Relaxed structures from a DFT study of these cases:
- an inhibitor layer of phenylphosphonic acid (bound by PhPO3H2 → PC6H6O3* + ½ H2) on bare W(110)
- a full inhibitor layer of phenylphosphonic acid (bound by PhPO3H2 → PC6H6O3* + ½ H2) on bare W(110)

They can include metastable forms and reference structures, such as a clean host or a free molecule. Learned potentials proposed many of the starting structures, and made any amorphous part.

A slab (C12H12O6P2W84), relaxed in r2SCAN+rVV10 with the first 42 atoms held:
116
Lattice="12.9382 0 0 -5.9863 11.47 0 0 0 27.5" pbc="T T F"
W 3.862 0.273 6
W 11.586 0.819 6
W 6.373 1.365 6
W 1.159 1.912 6
W 8.883 2.458 6
W 3.669 3.004 6
W -1.545 3.55 6
W 6.179 4.096 6
W 0.965 4.643 6
W 8.69 5.189 6
W 3.476 5.735 6
W -1.738 6.281 6
W 5.986 6.827 6
W 0.772 7.374 6
W 8.497 7.92 6
W 3.283 8.466 6
W -1.931 9.012 6
W 5.793 9.558 6
W 0.579 10.104 6
W -4.635 10.651 6
W 3.09 11.197 6
W 0 0 8.235
W 7.724 0.546 8.235
W 2.51 1.092 8.235
W 10.235 1.639 8.235
W 5.021 2.185 8.235
W -0.193 2.731 8.235
W 7.531 3.277 8.235
W 2.317 3.823 8.235
W 10.042 4.37 8.235
W 4.828 4.916 8.235
W -0.386 5.462 8.235
W 7.338 6.008 8.235
W 2.124 6.554 8.235
W -3.09 7.101 8.235
W 4.635 7.647 8.235
W -0.579 8.193 8.235
W 7.145 8.739 8.235
W 1.931 9.285 8.235
W -3.283 9.832 8.235
W 4.441 10.378 8.235
W -0.772 10.924 8.235
W 6.176 4.091 10.439
W 3.857 0.265 10.451
W 11.601 0.831 10.467
W 6.356 1.361 10.475
W 1.162 1.928 10.491
W 8.877 2.452 10.452
W 3.673 2.987 10.475
W -1.563 3.54 10.476
W 0.949 4.643 10.469
W 8.679 5.181 10.484
W 3.473 5.727 10.452
W -1.739 6.274 10.464
W 5.985 6.814 10.484
W 0.776 7.392 10.466
W 8.495 7.918 10.462
W 3.282 8.445 10.476
W -1.925 9.027 10.483
W 5.787 9.554 10.464
W 0.592 10.115 10.491
W -4.625 10.663 10.484
W 3.098 11.183 10.469
W 4.997 2.145 12.568
W 10.047 4.397 12.644
W -0.403 5.437 12.599
W 7.349 6.025 12.625
W -3.105 7.104 12.639
W 4.657 7.664 12.644
W -0.59 8.175 12.582
W 7.155 8.727 12.639
W -3.297 9.809 12.618
W 4.427 10.349 12.599
W 6.941 11.452 12.582
W 7.708 0.533 12.678
W 10.231 1.647 12.707
W 7.526 3.284 12.699
W 2.313 3.802 12.678
W 4.836 4.915 12.7
W 2.133 6.555 12.705
W 2.492 1.055 12.771
W -0.203 2.692 12.773
W 1.902 9.258 12.771
W -0.795 10.891 12.772
C 9.312 3.094 14.62
C 3.847 6.403 14.624
C 9.256 0.625 14.737
C 1.678 5.217 14.736
C 7.788 0.643 14.845
C 7.129 1.952 14.786
O 0.062 2.605 14.847
C 2.369 3.923 14.843
C 3.834 3.94 14.778
O 1.693 9.45 14.848
O 2.292 1.23 14.854
C 10.021 1.838 14.866
C 7.868 3.177 14.873
H 9.878 3.996 14.923
C 4.585 5.159 14.873
C 2.404 6.454 14.865
H 4.387 7.32 14.928
O -0.548 10.797 14.854
H 6.097 1.955 15.13
H 4.311 3.022 15.118
H 0.634 5.219 15.061
H 3.75 11.168 15.062
P 1.52 2.475 15.319
P 0.912 10.69 15.317
H 10.965 1.841 15.393
H 7.475 4.007 15.446
H 5.501 5.189 15.45
H 1.972 7.294 15.391
O 1.477 2.382 16.912
O 0.872 10.63 16.911
H 1.507 1.472 17.227
H 0.216 10.011 17.251
